Relaxed structures: amorphous SiO2/HfO2 with an oxide layer of 50% Nd and 50% Ta

Each slab has the added oxide between SiO2 below and HfO2 above. Learned potentials melted, quenched and relaxed it. DFT then relaxed only its middle, for up to 12 steps.

A slab (Hf24Nd4O112Si24Ta4), relaxed in r2SCAN:
168
Lattice="10.5 0 0 0 10.5 0 0 0 30" pbc="T T F"
O 0.204 5.249 5.43
O 2.096 7.242 5.563
O 9.776 2.42 5.685
O 7.091 1.838 5.83
O 10 7.893 5.785
O 7.37 8.236 5.768
O 4.869 7.239 5.899
O 8.949 10.359 5.894
Si 0.604 6.722 6.05
Si 8.625 1.405 6.316
Si 10.411 3.842 6.267
O 4.255 3.054 6.435
Si 3.409 7.758 6.408
Si 8.78 8.806 6.367
O 3.461 9.398 6.432
Si 6.324 7.329 6.621
Si 5.748 2.313 6.718
O 1.421 3.504 6.85
O 7.015 5.874 6.81
O 5.224 0.851 7.239
O 9.135 4.276 7.179
O 2.651 1.291 7.426
Si 2.862 2.906 7.356
Si 3.783 0.12 7.463
O 6.499 3.457 7.59
Si 7.624 4.631 7.634
O 0.657 6.54 7.668
O 3.221 7.095 7.886
O 8.755 1.414 7.96
O 8.639 8.682 8.015
O 6.136 8.044 8.084
Si 1.826 6.92 8.709
O 3.176 3.6 8.815
O 3.758 9.966 8.924
Si 7.291 8.768 8.974
O 7.843 4.937 9.197
O 7.026 10.352 9.222
Si 8.136 1.055 9.42
O 1.615 8.347 9.434
O 1.795 5.666 9.717
O 7.405 2.356 9.998
Si 2.825 9.29 10.033
O 5.446 4.155 10.076
Si 2.859 4.518 10.109
Si 7.052 3.902 10.2
O 7.296 8.024 10.428
O 9.292 0.766 10.557
O 2.045 10.475 10.826
O 3.715 8.441 11.023
O 3.815 5.471 11.067
O 2.304 3.471 11.233
Si 5.385 4.863 11.612
O 7.051 4.384 11.741
Si 7.062 7.465 11.948
O 5.766 6.443 12.135
Si 9.442 1.018 12.166
Si 1.987 0.278 12.391
O 0.709 6.808 12.377
O 8.491 6.854 12.396
Nd 2.89 7.131 12.522
Si 3.095 3.128 12.594
O 0.409 0.5 12.716
O 3.095 1.489 12.702
O 9.404 2.563 12.668
O 4.577 3.826 12.731
O 8.206 0.274 12.882
O 6.723 8.619 13.031
Si 9.857 6.483 13.141
O 2.708 9.64 13.349
O 9.783 4.948 13.668
Si 7.093 10.002 13.803
O 5.635 0.253 13.893
O 2.199 3.57 13.891
Si 8.999 3.554 13.888
O 7.475 3.625 14.261
O 9.964 7.348 14.599
Ta 3.867 0.121 14.703
O 2.404 7.031 14.972
O 2.204 0.972 15.231
O 7.792 9.853 15.249
O 9.705 2.982 15.365
O 4.357 1.953 15.524
Ta 2.662 2.896 15.61
O 4.19 9.252 15.836
Nd 6.01 3.594 15.871
Ta 0.817 7.225 15.864
O 3.664 4.435 16.059
Nd 9.05 0.713 16.455
Nd 4.269 7.004 16.522
O 6.085 5.777 16.715
O 0.726 5.558 16.801
O 0.992 8.793 16.814
O 7.1 1.849 16.851
O 1.316 2.724 16.973
Ta 9.95 3.976 17.04
O 8.494 5.037 17.226
O 9.097 2.695 18.216
O 2.947 7.171 18.407
Hf 6.904 5.789 18.532
O 8.221 0.098 18.576
O 0.333 0.362 18.595
O 2.84 0.412 18.614
O 6.022 3.764 18.647
O 5.575 7.543 18.583
O 8.12 7.469 18.643
O 5.693 0.256 18.801
Hf 6.966 1.901 18.846
O 2.968 3.898 18.764
O 0.421 4.052 18.84
Hf 1.581 9.175 18.846
O 0.456 7.314 18.909
Hf 1.754 2.107 18.984
Hf 1.738 5.618 19.155
Hf 6.948 9.074 19.166
O 8.431 5.354 20.016
Hf 9.556 0.292 20.21
Hf 4.23 0.353 20.192
Hf 4.452 3.839 20.166
Hf 9.479 7.224 20.209
Hf 4.286 7.338 20.2
O 3.134 9.035 20.246
Hf 9.5 3.678 20.273
O 8.317 2.013 20.468
O 3.175 2.107 20.454
O 5.701 5.652 20.465
O 0.443 2.059 20.618
O 5.645 2.092 20.618
O 3.162 5.653 20.559
O 8.398 9.059 20.584
O 0.452 9.202 20.607
O 5.652 9.024 20.722
O 0.397 5.581 20.75
O 4.536 0.33 22.325
O 9.787 0.331 22.324
O 4.536 3.83 22.326
O 9.787 3.829 22.321
O 4.537 7.329 22.323
O 9.786 7.335 22.323
O 1.815 0.334 22.518
O 7.065 0.327 22.523
O 1.815 3.833 22.52
O 7.063 3.826 22.52
O 1.814 7.335 22.515
O 7.064 7.331 22.521
Hf 0.701 2.083 22.806
Hf 5.949 2.077 22.809
Hf 0.7 5.585 22.803
Hf 5.95 5.579 22.808
Hf 0.697 9.084 22.804
Hf 5.95 9.08 22.809
Hf 3.284 0.331 23.91
Hf 8.537 0.329 23.911
Hf 3.286 3.832 23.911
Hf 8.537 3.828 23.907
Hf 3.284 7.333 23.906
Hf 8.537 7.332 23.909
O 2.139 2.084 24.335
O 4.581 2.08 24.283
O 7.39 2.08 24.337
O 9.832 2.083 24.279
O 2.14 5.584 24.33
O 4.583 5.584 24.282
O 7.392 5.579 24.332
O 9.833 5.584 24.276
O 2.134 9.084 24.334
O 4.575 9.08 24.277
O 7.385 9.08 24.342
O 9.828 9.084 24.279

A slab (Hf24Nd4O112Si24Ta4), relaxed in r2SCAN:
168
Lattice="10.5 0 0 0 10.5 0 0 0 30" pbc="T T F"
O 7.592 0.254 5.431
O 5.003 0.852 5.421
O 8.409 8.034 5.436
O 2.281 0.068 5.707
O 10.147 10.115 5.657
O 7.334 5.437 5.808
O 4.732 4.597 5.871
O 6.743 2.852 5.976
Si 8.635 9.6 5.958
Si 6.46 1.243 6.091
O 2.041 4.934 6.144
Si 3.574 0.929 6.219
O 3.147 2.494 6.174
O 9.927 5.965 6.241
Si 8.407 6.592 6.266
Si 6.264 4.363 6.426
Si 3.355 4.049 6.559
Si 0.918 10.482 6.605
Si 0.693 5.272 7.012
O 0.814 1.424 7.328
O 8.428 9.501 7.568
O 3.861 0.274 7.695
O 6.341 0.931 7.684
O 0.218 3.897 7.677
O 7.872 6.981 7.759
O 0.94 9.397 7.809
O 5.873 8.886 7.875
O 6.105 4.55 8.058
O 3.555 4.084 8.185
O 1.153 6.205 8.24
Si 7.405 8.448 8.263
Si 5.293 10.36 8.336
Si 0.314 2.493 8.418
O 9.287 2.164 8.811
Si 4.897 4.13 9.098
Si 0.614 9.48 9.408
O 1.194 2.622 9.773
O 5.312 2.711 9.756
Si 0.964 6.521 9.798
O 7.466 8.421 9.874
O 9.767 10.3 9.892
O 5.184 10.386 9.932
O 0.243 7.992 9.958
Si 9.094 1.285 10.16
O 4.622 5.127 10.285
O 1.872 10.003 10.267
O 2.436 6.655 10.449
O 7.536 1.366 10.478
O 10.436 5.506 10.508
O 4.938 7.588 10.611
Si 6.343 2.374 10.968
Si 3.919 6.375 10.999
Si 6.457 7.913 11.053
Si 0.911 2.486 11.404
O 9.91 1.827 11.451
O 6.854 3.801 11.504
Si 5.24 10.386 11.562
O 7.24 6.624 11.653
Si 2.248 10.384 11.835
O 2.055 1.487 11.921
O 5.608 1.395 12.041
O 6.328 9.233 12.016
Si 10.38 5.189 12.145
O 3.794 10 12.147
O 0.848 3.876 12.216
Si 7.281 5.117 12.373
O 8.852 4.852 12.629
O 3.902 6.071 12.553
Nd 9.898 8.504 12.561
O 0.315 6.531 12.873
O 1.378 9.516 12.86
O 6.244 5.286 13.58
Si 4.606 5.398 13.876
O 4.074 3.96 14.267
O 9.067 9.377 14.349
O 1.296 1.848 14.519
O 4.289 6.562 14.977
Nd 2.598 9.046 15.359
O 4.515 10.404 15.717
O 1.255 6.93 15.973
Ta 9.311 9.82 16.14
O 0.764 10.09 16.086
Ta 0.889 1.934 16.21
Nd 4.358 2.882 16.196
O 0.733 3.896 16.396
O 7.465 0.007 16.508
O 9.582 1.344 16.559
O 5.742 4.745 16.579
O 6.238 7.683 16.678
Ta 4.931 6.357 16.821
O 8.989 8.195 16.98
Hf 5.741 9.587 16.999
O 2.579 1.595 17.096
Ta 1.193 5.592 17.148
O 3.12 4.953 17.164
O 3.661 8.082 17.154
O 10.193 5.889 18.43
Nd 8.48 1.264 18.724
O 4.499 2.905 18.718
O 9.798 9.853 18.718
O 4.584 10.097 18.684
O 9.83 3.12 18.842
O 4.689 6.346 18.82
O 7.053 9.622 18.846
O 7.173 3.21 18.893
O 2.077 6.439 18.873
O 7.505 6.403 18.995
Hf 8.539 8.214 18.981
O 2.061 9.916 18.998
Hf 3.163 1.235 19.198
O 2.023 3.031 19.151
Hf 3.277 8.266 19.18
Hf 3.372 4.611 19.312
Hf 8.589 4.65 19.303
Hf 5.899 2.903 20.424
O 9.976 8.016 20.42
Hf 0.553 9.921 20.378
Hf 0.53 2.895 20.484
Hf 0.685 6.383 20.463
Hf 6.045 6.461 20.468
O 4.75 8.215 20.54
Hf 5.881 9.986 20.483
O 4.663 1.207 20.618
O 10.002 1.153 20.569
O 4.812 4.664 20.689
O 7.176 1.165 20.834
O 9.964 4.744 20.807
O 1.979 1.154 20.881
O 7.299 4.712 20.947
O 2.068 4.805 20.914
O 1.999 8.113 20.867
O 7.269 8.181 20.915
O 0.86 2.933 22.559
O 6.109 2.936 22.57
O 0.857 6.437 22.563
O 6.104 6.439 22.576
O 0.856 9.928 22.559
O 6.103 9.932 22.572
O 3.389 2.932 22.76
O 8.636 2.934 22.764
O 3.387 6.432 22.757
O 8.633 6.434 22.764
O 3.385 9.93 22.765
O 8.632 9.929 22.768
Hf 2.275 1.181 23.042
Hf 2.273 4.681 23.042
Hf 2.27 8.18 23.045
Hf 7.524 1.181 23.054
Hf 7.521 4.682 23.057
Hf 7.517 8.182 23.058
Hf 10.114 2.93 24.147
Hf 10.108 6.431 24.15
Hf 10.112 9.928 24.149
Hf 4.858 2.93 24.154
Hf 4.853 6.431 24.157
Hf 4.857 9.93 24.157
O 0.906 1.178 24.513
O 6.154 1.183 24.525
O 0.907 4.677 24.516
O 6.153 4.679 24.531
O 0.907 8.183 24.523
O 6.153 8.186 24.537
O 3.711 1.182 24.576
O 8.966 1.182 24.576
O 3.71 4.684 24.573
O 8.966 4.684 24.578
O 3.71 8.178 24.576
O 8.964 8.178 24.581

A slab (Hf24Nd4O112Si24Ta4), relaxed in r2SCAN:
168
Lattice="10.5 0 0 0 10.5 0 0 0 30" pbc="T T F"
O 1.678 7.81 5.406
O 2.26 10.498 5.639
O 1.025 2.388 5.849
O 1.518 5.007 5.904
O 9.948 6.637 5.871
O 4.038 8.484 6.058
O 7.526 5.428 6.177
Si 1.042 6.544 6.188
Si 2.509 8.99 6.164
Si 2.102 1.363 6.514
O 3.497 2.172 6.504
O 5.216 6.1 6.539
O 5.747 3.474 6.579
Si 0.705 3.779 6.624
O 9.637 4.157 6.597
O 5.687 0.768 6.664
Si 9.001 5.64 6.726
Si 6.244 4.941 7.025
Si 4.978 2.168 7.118
Si 4.938 7.596 7.067
O 6.199 8.6 7.339
O 2.074 9.091 7.717
O 1.365 6.654 7.787
Si 6.011 10.142 7.805
O 1.629 1.094 8.063
O 0.963 3.523 8.226
O 8.922 6.267 8.217
O 4.189 7.248 8.435
O 7.383 0.137 8.473
O 9.574 1.588 8.522
O 6.573 4.87 8.632
Si 1.471 7.997 8.712
O 4.911 2.234 8.762
O 4.709 10.22 8.831
Si 0.591 2.062 8.866
O 10.448 8.305 9.139
Si 8.236 1.189 9.341
Si 9.372 7.151 9.458
O 7.514 2.559 9.727
Si 4.594 1.032 9.847
Si 6.905 4.03 9.988
O 8.113 8.005 10.043
Si 3.951 7.485 10.056
O 2.373 7.882 10.051
O 0.497 2.165 10.471
O 10.101 6.115 10.483
O 8.682 0.223 10.567
O 3.285 1.404 10.727
O 5.55 3.824 10.809
O 4.19 6.081 10.792
O 4.815 8.552 10.948
O 5.701 0.584 10.981
O 7.953 4.792 10.968
Si 8.441 9.22 11.087
Si 4.461 4.722 11.594
Si 9.365 5.236 11.62
O 3.101 3.871 11.675
O 9.787 8.733 11.84
Si 5.56 9.674 11.871
Si 0.083 2.375 12.042
Si 3.027 2.298 12.125
O 7.17 9.315 12.104
O 10.227 4.005 12.225
O 1.522 2.046 12.731
O 9.38 1.643 12.785
O 9.186 6.277 12.868
O 5.154 4.961 13.025
Si 9.947 7.735 13.097
O 4.038 1.992 13.301
O 5.073 10.01 13.337
O 0.939 7.494 13.649
Nd 7.376 1.06 13.794
O 9.208 8.504 14.318
Si 5.295 5.536 14.503
O 6.656 6.369 14.625
O 7.643 3.172 14.765
O 3.916 6.313 14.866
Nd 3.691 0.545 15.027
Nd 9.874 4.207 15.31
O 1.265 9.971 15.377
Hf 7.881 7.524 15.59
Hf 0.698 7.935 15.592
O 5.873 1.507 15.711
O 6.911 9.243 15.657
O 8.645 0.758 15.815
O 0.626 2.148 15.806
O 5.236 4.442 15.766
O 9.786 6.48 15.812
O 1.945 4.376 15.894
O 4.003 9.036 16.102
Ta 10.415 0.438 16.325
Ta 6.774 3.379 16.498
Ta 3.227 5.63 16.521
O 2.071 7.075 16.841
O 9.908 8.961 16.85
O 8.304 4.315 16.858
Hf 6.843 0.197 16.985
O 3.108 1.35 17.443
Hf 1.749 2.908 17.476
O 7.515 7.037 17.534
O 4.611 6.618 17.643
Ta 4.196 8.537 17.833
O 7.07 2.075 17.997
O 0.239 1.066 18.074
O 0.214 4.027 18.075
O 3.202 4.387 18.071
O 5.254 10.178 18.174
O 6.281 4.397 18.369
O 7.816 9.748 18.419
Hf 9.061 8.03 18.585
O 2.773 9.211 18.841
Hf 6.382 6.314 19.214
O 10.28 6.634 19.296
Hf 3.421 0.885 19.441
O 5.3 8.02 19.504
O 10.233 9.351 19.492
O 2.128 2.524 19.574
Hf 6.985 3.223 19.818
Hf 10.14 4.64 19.814
O 4.78 2.564 19.909
O 9.064 2.704 19.912
Hf 10.106 0.837 19.994
Hf 3.408 4.077 20.089
O 7.712 7.719 20.071
Hf 6.608 9.499 20.07
O 8.038 5.048 20.232
Nd 1.376 8.184 20.388
O 4.969 5.35 20.516
O 4.915 0.044 20.624
O 1.534 0.239 20.594
O 1.542 5.178 20.569
O 8.285 0.234 20.655
O 3.175 3.98 22.216
O 6.678 3.98 22.217
O 10.178 3.982 22.219
O 3.177 9.23 22.204
O 6.674 9.232 22.205
O 10.178 9.235 22.203
O 3.176 1.256 22.399
O 6.677 1.257 22.403
O 10.177 1.261 22.401
O 3.177 6.504 22.41
O 6.678 6.504 22.409
O 10.178 6.507 22.399
Hf 1.426 0.142 22.686
Hf 4.925 0.14 22.685
Hf 8.427 0.143 22.686
Hf 1.426 5.389 22.7
Hf 4.927 5.39 22.701
Hf 8.428 5.389 22.701
Hf 3.177 2.722 23.795
Hf 6.677 2.722 23.797
Hf 10.177 2.723 23.799
Hf 3.177 7.978 23.792
Hf 6.678 7.979 23.791
Hf 10.178 7.977 23.786
O 1.427 1.573 24.217
O 4.925 1.573 24.215
O 8.427 1.573 24.219
O 1.428 4.016 24.172
O 4.926 4.015 24.17
O 8.426 4.015 24.173
O 1.422 6.828 24.221
O 4.927 6.829 24.224
O 8.431 6.829 24.221
O 1.426 9.268 24.157
O 4.925 9.269 24.158
O 8.423 9.268 24.154

A slab (Hf24Nd4O112Si24Ta4), relaxed in r2SCAN:
168
Lattice="10.5 0 0 0 10.5 0 0 0 30" pbc="T T F"
O 0.426 2.668 5.398
O 3.056 2.138 5.52
O 5.72 2.302 5.463
O 8.345 2.953 5.551
O 6.562 4.777 6.029
Si 6.883 3.196 6.158
Si 4.426 1.811 6.311
Si 9.728 3.36 6.259
Si 1.737 2.535 6.354
O 10.031 4.957 6.384
O 4.343 6.039 6.353
O 3.531 8.483 6.431
O 1.696 6.511 6.532
O 4.562 0.267 6.688
Si 3.181 6.99 6.933
O 1.871 3.975 7.122
Si 5.746 5.693 7.078
Si 0.891 5.282 7.224
O 1.403 1.349 7.43
O 6.633 6.939 7.566
Si 4.098 9.515 7.554
O 4.299 2.592 7.734
O 6.863 2.815 7.753
O 9.836 2.84 7.813
O 9.449 0.381 8.288
Si 0.095 1.511 8.386
O 5.412 4.876 8.439
O 5.341 8.984 8.443
Si 5.512 3.273 8.553
O 3.284 7.019 8.568
O 7.892 8.933 8.615
O 2.936 9.624 8.706
O 0.522 5.616 8.762
Si 6.588 8.017 8.77
Si 8.47 10.212 9.4
Si 2.662 8.216 9.499
O 7.347 0.771 9.846
O 1.091 7.901 9.863
O 0.695 1.667 9.951
O 5.62 2.748 10.065
Si 0.306 6.466 10.103
O 6.597 7.332 10.197
O 9.194 6.452 10.496
O 9.226 9.648 10.697
O 3.618 8.197 10.783
Si 6.548 1.688 10.924
O 1.205 5.641 11.184
Si 7.693 6.663 11.158
Si 1.357 1.341 11.42
O 2.959 1.053 11.482
O 5.519 0.669 11.676
O 3.892 5.156 11.682
O 6.822 5.337 11.655
O 7.476 2.451 11.956
O 0.682 0.055 12.079
Si 2.434 5.69 12.203
Si 9.811 9.709 12.21
Si 5.34 5.518 12.427
Si 3.855 8.027 12.358
Si 4.144 0.513 12.465
O 1.171 2.587 12.501
O 7.771 7.591 12.477
O 5.145 7.116 12.729
O 10.257 8.178 12.659
O 2.578 7.162 12.884
O 3.945 9.481 12.982
O 8.779 10.245 13.289
O 1.977 4.857 13.513
O 9.361 5.792 13.532
Si 9.043 7.394 13.456
Nd 7.929 3.818 13.63
O 5.558 4.599 13.718
O 4.242 1.224 13.92
Si 1.48 3.345 13.876
O 0.264 3.648 14.885
O 1.677 0.469 15.029
O 2.622 2.976 15.013
O 9.022 7.902 14.984
O 8.638 2.022 15.091
Nd 0.534 6.22 15.202
Nd 8.177 10.094 15.432
Ta 3.49 1.288 15.69
O 1.61 8.116 15.663
O 7.192 4.013 15.899
Nd 4.81 4.467 15.984
O 6.005 6.351 16.374
Ta 1.394 9.731 16.374
O 4.881 2.177 16.456
O 2.481 5.21 16.654
Ta 8.325 2.804 16.758
Hf 1.176 3.523 16.819
O 10.053 10.166 16.767
O 10.137 5.063 16.907
O 3.279 10.226 16.872
O 6.492 9.08 17.084
O 7.431 1.257 17.283
O 2.344 1.951 17.387
O 10.112 2.298 17.5
Ta 6.338 7.399 17.787
O 8.214 6.929 18.445
O 4.387 7.425 18.357
O 8.316 4.082 18.497
O 4.456 4.614 18.476
O 1.304 9.679 18.506
O 1.032 6.923 18.591
O 1.275 4.334 18.743
Hf 2.869 5.927 18.709
Hf 9.936 0.441 18.767
Hf 9.799 5.656 18.824
O 8.315 9.63 18.782
Hf 6.664 0.403 19.011
Hf 2.847 0.592 18.965
O 4.723 10.25 19.038
O 0.939 1.419 19.73
O 6.148 2.252 19.688
O 8.528 1.455 19.791
O 6.323 7.539 19.911
O 3.276 2.212 20.076
Hf 4.757 3.633 20.166
Hf 1.106 8.308 20.199
Hf 4.551 8.537 20.205
Hf 7.989 3.289 20.265
Hf 8.239 8.303 20.258
Hf 1.411 3.211 20.354
O 2.903 7.3 20.352
O 9.887 7.115 20.454
O 9.92 4.294 20.607
O 10.038 9.709 20.629
O 2.94 4.679 20.694
O 2.81 9.827 20.681
O 6.465 4.583 20.788
O 6.576 9.861 20.774
O 1.196 3.379 22.378
O 4.698 3.379 22.375
O 8.206 3.377 22.378
O 1.195 8.631 22.367
O 4.697 8.632 22.368
O 8.201 8.626 22.37
O 1.195 0.658 22.562
O 4.699 0.658 22.564
O 8.199 0.654 22.559
O 1.194 5.905 22.57
O 4.695 5.904 22.571
O 8.198 5.904 22.571
Hf 2.945 10.043 22.848
Hf 9.947 10.037 22.848
Hf 2.943 4.79 22.861
Hf 6.446 4.792 22.862
Hf 9.946 4.787 22.865
Hf 6.447 10.041 22.852
Hf 1.195 2.122 23.958
Hf 4.698 2.126 23.957
Hf 8.199 2.119 23.957
Hf 1.194 7.379 23.954
Hf 4.694 7.38 23.954
Hf 8.197 7.377 23.957
O 2.948 3.417 24.332
O 6.446 3.418 24.332
O 9.947 3.414 24.34
O 2.943 8.671 24.32
O 6.442 8.672 24.326
O 9.946 8.669 24.326
O 2.946 0.976 24.377
O 6.451 0.976 24.38
O 9.945 0.971 24.378
O 2.943 6.23 24.385
O 6.446 6.232 24.384
O 9.944 6.228 24.387

A slab (Hf24Nd4O112Si24Ta4), relaxed in r2SCAN:
168
Lattice="10.5 0 0 0 10.5 0 0 0 30" pbc="T T F"
O 8.34 2.939 5.428
O 9.342 5.638 5.668
O 2.795 9.296 5.859
O 4.373 0.968 6.016
O 0.444 3.66 6.027
O 0.24 7.899 5.992
Si 9.357 4.074 6.114
O 2.63 5.498 6.133
O 7.881 7.636 6.389
O 5.598 9.187 6.439
Si 9.432 7.019 6.535
O 2.979 3.093 6.633
O 5.832 3.13 6.557
Si 4.148 9.952 6.564
O 5.072 6.774 6.726
Si 1.552 8.604 6.731
Si 7.42 2.819 6.837
Si 1.805 4.212 6.758
Si 4.413 2.364 6.865
Si 6.339 7.835 7.003
Si 3.541 6.37 7.181
O 8.438 3.956 7.513
O 2.469 7.542 7.596
O 0.802 9.751 7.595
O 7.462 1.465 7.77
O 9.897 6.681 8.076
O 1.189 4.68 8.215
O 3.784 10.035 8.156
O 4.423 2.023 8.453
O 3.766 5.393 8.456
O 6.7 7.83 8.581
Si 0.62 0.262 8.834
O 9.77 1.144 8.821
O 1.883 1.278 8.835
Si 3.447 0.871 9.018
Si 0.252 5.694 9.076
Si 8.202 1.289 9.224
O 7.631 10.252 9.554
Si 7.036 8.809 9.818
O 1.111 6.783 9.943
Si 3.878 4.783 10.006
O 9.941 4.775 10.088
O 5.496 4.878 10.164
O 0.638 9.925 10.219
O 3.913 0.531 10.548
O 7.932 2.247 10.464
O 3.127 8.53 10.613
O 3.288 3.433 10.659
Si 2.311 7.168 10.943
O 7.81 7.911 10.91
O 5.688 8.956 10.914
O 3.333 5.959 11.003
Si 4.134 9.589 11.301
O 7.736 5.103 11.353
Si 9.284 4.856 11.557
Si 6.177 5.096 11.591
O 9.641 0.861 11.828
Si 0.336 10.304 11.777
Si 8.568 2.065 12.006
Si 6.681 7.955 12.114
O 9.45 3.427 12.291
O 9.876 6.131 12.345
O 5.876 6.572 12.258
O 1.696 7.422 12.434
O 10.177 8.938 12.431
O 5.704 3.85 12.516
O 1.625 0.374 12.554
Nd 3.258 2.273 12.735
Si 0.113 7.434 12.912
O 4.082 9.841 12.853
O 7.531 1.597 13.086
O 7.08 8.818 13.316
Si 5.934 3.593 14.137
O 2.004 3.77 14.318
O 5.024 2.272 14.425
Nd 2.357 9.19 14.354
O 0.149 7.447 14.485
Nd 8.245 10.31 14.508
O 7.439 3.863 14.642
O 5.074 4.838 14.71
O 3.613 7.419 14.989
O 0.253 10.142 15.035
O 9.687 1.972 15.283
O 2.619 0.811 15.526
O 6.338 7.132 15.552
Ta 4.724 6.275 15.846
Ta 1.644 4.529 15.944
O 10.056 4.953 15.943
O 8.549 8.48 15.909
Ta 0.783 1.094 16.007
Hf 8.682 3.423 16.118
O 6.493 10.073 16.052
Hf 9.843 7.048 16.374
O 1.482 6.57 16.457
Nd 5.018 1.171 16.609
O 3.332 4.856 16.622
O 6.999 2.531 16.921
O 1.16 2.977 16.961
Hf 6.93 8.347 17.074
O 0.145 8.555 17.51
O 3.021 9.074 17.565
O 0.133 0.66 17.712
O 8.289 6.659 17.669
O 5.15 6.838 17.714
Ta 1.857 7.683 18.01
O 9.084 3.14 18.214
O 4.996 2.699 18.476
O 5.288 9.934 18.536
O 8.098 9.553 18.6
O 0.299 6.381 18.767
Hf 7.019 2.945 18.914
Hf 0.317 2.349 18.99
O 2.296 1.278 19.052
O 2.828 6.461 19.138
Hf 10.045 9.621 19.225
O 6.882 4.946 19.488
O 1.691 3.769 19.617
Hf 5.118 6.388 19.641
O 1.515 8.91 19.625
Hf 3.338 9.903 19.561
Hf 8.495 6.303 19.655
Hf 3.539 2.735 19.823
O 6.807 7.609 19.794
O 7.095 1.271 19.901
Hf 6.639 9.863 19.983
O 10.045 0.956 20.201
Hf 1.284 5.612 20.235
O 4.369 0.956 20.439
O 4.29 4.606 20.366
O 9.807 4.781 20.388
O 9.502 8.017 20.354
O 4.357 8.22 20.361
O 2.96 2.807 21.969
O 8.211 2.806 21.959
O 2.961 6.306 21.97
O 8.212 6.306 21.959
O 2.96 9.808 21.97
O 8.211 9.807 21.96
O 0.238 2.803 22.16
O 5.486 2.802 22.165
O 0.239 6.304 22.158
O 5.486 6.301 22.163
O 0.237 9.802 22.161
O 5.486 9.802 22.165
Hf 9.625 1.052 22.445
Hf 9.625 4.553 22.444
Hf 9.625 8.052 22.444
Hf 4.373 1.053 22.456
Hf 4.373 4.552 22.456
Hf 4.374 8.052 22.455
Hf 6.962 2.801 23.546
Hf 6.961 6.301 23.545
Hf 6.962 9.801 23.547
Hf 1.708 2.802 23.552
Hf 1.707 6.302 23.552
Hf 1.708 9.801 23.552
O 3.002 1.055 23.929
O 8.255 1.055 23.917
O 3.002 4.552 23.928
O 8.255 4.554 23.915
O 3.002 8.054 23.926
O 8.254 8.053 23.914
O 0.561 1.052 23.972
O 5.815 1.051 23.977
O 0.561 4.553 23.974
O 5.815 4.552 23.977
O 0.56 8.051 23.974
O 5.814 8.051 23.977
